Relaxed structures: GaAs0.5Sb0.5/AlAs on In0.05Ga0.95As(110)

Each layer is strained to the substrate's lattice, and an alloy is one quasirandom cell.

Bulk GaAs0.5Sb0.5, strained in its (110) plane (8 As, 16 Ga and 8 Sb atoms), relaxed in r2SCAN+rVV10:
32
Lattice="8.0228 0 0 0 11.346 0 0 0 8.5092" pbc="T T T"
Ga 3.904 0.032 0.953
As 1.975 4.169 1.04
As 6.054 4.179 1.025
Ga 0.011 5.594 0.971
Sb 6.039 9.944 1.028
As 1.96 9.969 1.016
Ga 0.085 0.133 1.059
Ga 4.009 5.491 1.059
Ga 6.127 2.863 3.073
Ga 2 8.654 3.061
As 0.04 1.445 3.158
Sb 3.994 1.425 3.171
Ga 1.918 2.947 3.189
Sb 0.035 7.016 3.17
Sb 3.969 7.015 3.156
Ga 6.015 8.543 3.196
Ga 0.011 0.232 5.317
As 1.96 4.166 5.348
Sb 6.041 4.181 5.336
Ga 3.889 5.595 5.318
Sb 1.977 9.942 5.34
Ga 0.104 5.697 5.432
Sb 6.053 9.954 5.359
Ga 4.008 0.137 5.452
Ga 6.136 8.421 7.446
As 0.027 1.443 7.473
As 3.978 1.462 7.49
Ga 6.025 2.773 7.543
Ga 1.991 2.863 7.454
As 0.05 7.005 7.488
Sb 3.984 7.013 7.476
Ga 1.906 8.539 7.551

Bulk AlAs, strained in its (110) plane (AlAs), relaxed in r2SCAN+rVV10:
{"group": "Imm2", "cell": {"a": 4.003, "b": 4.011, "c": 5.673}, "sites": [["Al", "2a", 0, 0, 0.2501], ["As", "2b", 0, 0.5, 0.4999]]}

A superlattice of the two layers (32 Al, 48 As, 32 Ga and 16 Sb atoms), relaxed in r2SCAN:
128
Lattice="8.0228 0 0 0 11.346 0 0 0 33.0319" pbc="T T T"
Ga 3.915 0.046 0.984
As 1.992 4.214 1.037
As 6.035 4.222 0.989
Ga 0.005 5.627 0.966
Ga 4.01 5.595 0.963
Sb 6.032 9.932 1.039
As 1.979 9.956 0.988
Ga 0.083 0.12 1.086
Ga 6.118 2.902 3.047
As 0.043 1.486 3.147
Sb 3.967 7.036 3.129
Ga 2.003 8.68 3.053
Sb 3.991 1.458 3.18
Ga 1.928 2.995 3.191
Sb 0.042 7.035 3.177
Ga 6.016 8.553 3.215
Ga 0.01 0.272 5.307
Sb 6.045 4.206 5.322
Ga 3.889 5.614 5.294
Sb 1.972 9.974 5.33
As 1.96 4.19 5.359
Ga 0.106 5.723 5.44
Sb 6.057 9.985 5.366
Ga 4.007 0.162 5.456
As 0.026 1.468 7.47
As 3.983 1.485 7.495
Ga 6.027 2.803 7.534
Ga 1.994 2.882 7.462
As 0.049 7.037 7.493
Sb 3.984 7.043 7.453
Ga 6.136 8.455 7.458
Ga 1.907 8.57 7.543
Ga 3.905 0.058 9.47
As 1.979 4.202 9.549
As 6.053 4.212 9.527
Ga 0.012 5.623 9.485
As 1.961 9.994 9.523
Ga 0.081 0.154 9.562
Ga 4.01 5.527 9.555
Sb 6.036 9.961 9.564
As 0.04 1.483 11.648
Ga 6.124 2.894 11.575
Ga 2 8.678 11.569
Sb 3.991 1.456 11.687
Ga 1.918 2.984 11.701
Sb 0.04 7.034 11.693
Sb 3.966 7.035 11.666
Ga 6.015 8.556 11.738
Ga 0.005 0.27 13.796
Sb 6.044 4.204 13.841
Ga 3.894 5.617 13.835
Sb 1.969 9.975 13.839
As 1.954 4.194 13.874
Sb 6.059 9.983 13.893
Ga 4.009 0.158 13.962
Ga 0.093 5.736 13.972
As 0.014 1.431 15.968
As 3.994 1.444 16.023
Ga 6.02 2.8 16.046
Ga 1.998 2.859 15.96
As 0.026 7.054 16.033
Sb 3.999 7.052 15.984
Ga 6.122 8.518 16.038
Ga 1.915 8.559 16.041
Al 0.002 0.008 17.991
As 1.988 4.209 18.021
Al 0.005 5.64 18.033
As 1.99 9.945 18.046
As 6.03 9.937 18.026
Al 4.007 11.329 17.996
As 6.038 4.213 18.053
Al 4.01 5.565 18.127
As 4.014 1.388 20.014
As 8.02 1.385 20.025
Al 1.999 2.789 20.018
Al 6.024 2.796 20.043
As 8.02 7.075 20.019
Al 2.002 8.486 20.023
Al 6.02 8.495 20.017
As 4.013 7.077 20.05
As 2.007 4.231 22.011
As 6.015 4.234 22.031
Al 0 5.647 22.018
Al 4.01 5.652 22.043
As 2.008 9.9 22.029
As 6.015 9.901 22.024
Al 0 11.31 22.025
Al 4.011 11.318 22.019
As 0.001 1.394 24.023
As 4.01 1.396 24.018
Al 2.005 2.813 24.017
Al 6.018 2.81 24.028
As 0.001 7.063 24.021
As 4.01 7.066 24.041
Al 2.005 8.482 24.031
Al 6.017 8.478 24.02
As 2.004 4.223 26.027
As 6.018 4.226 26.032
Al 0.001 5.643 26.022
Al 4.01 5.64 26.033
As 2.004 9.906 26.029
As 6.018 9.908 26.01
Al 0 11.323 26.03
Al 4.011 11.321 26.018
As 4.014 1.387 28.024
As 8.021 1.385 28.044
Al 2.005 2.797 28.027
Al 6.017 2.806 28.034
As 4.013 7.072 28.022
As 8.021 7.071 28.016
Al 2.005 8.485 28.029
Al 6.018 8.489 28.005
As 2.008 4.229 30.017
As 6.014 4.234 30.029
Al 0.008 5.633 30.004
Al 4.003 5.644 30.013
As 2.008 9.9 30.038
As 6.015 9.902 30.007
Al 4.008 11.319 30.03
Al 0.003 11.312 30.055
Al 6.023 8.404 31.944
As 0.013 1.425 32.039
As 3.998 1.431 32.004
Al 2.001 2.832 32.035
Al 6.022 2.808 32.03
As 0.022 7.045 32
As 3.99 7.047 32.017
Al 1.999 8.487 32.042
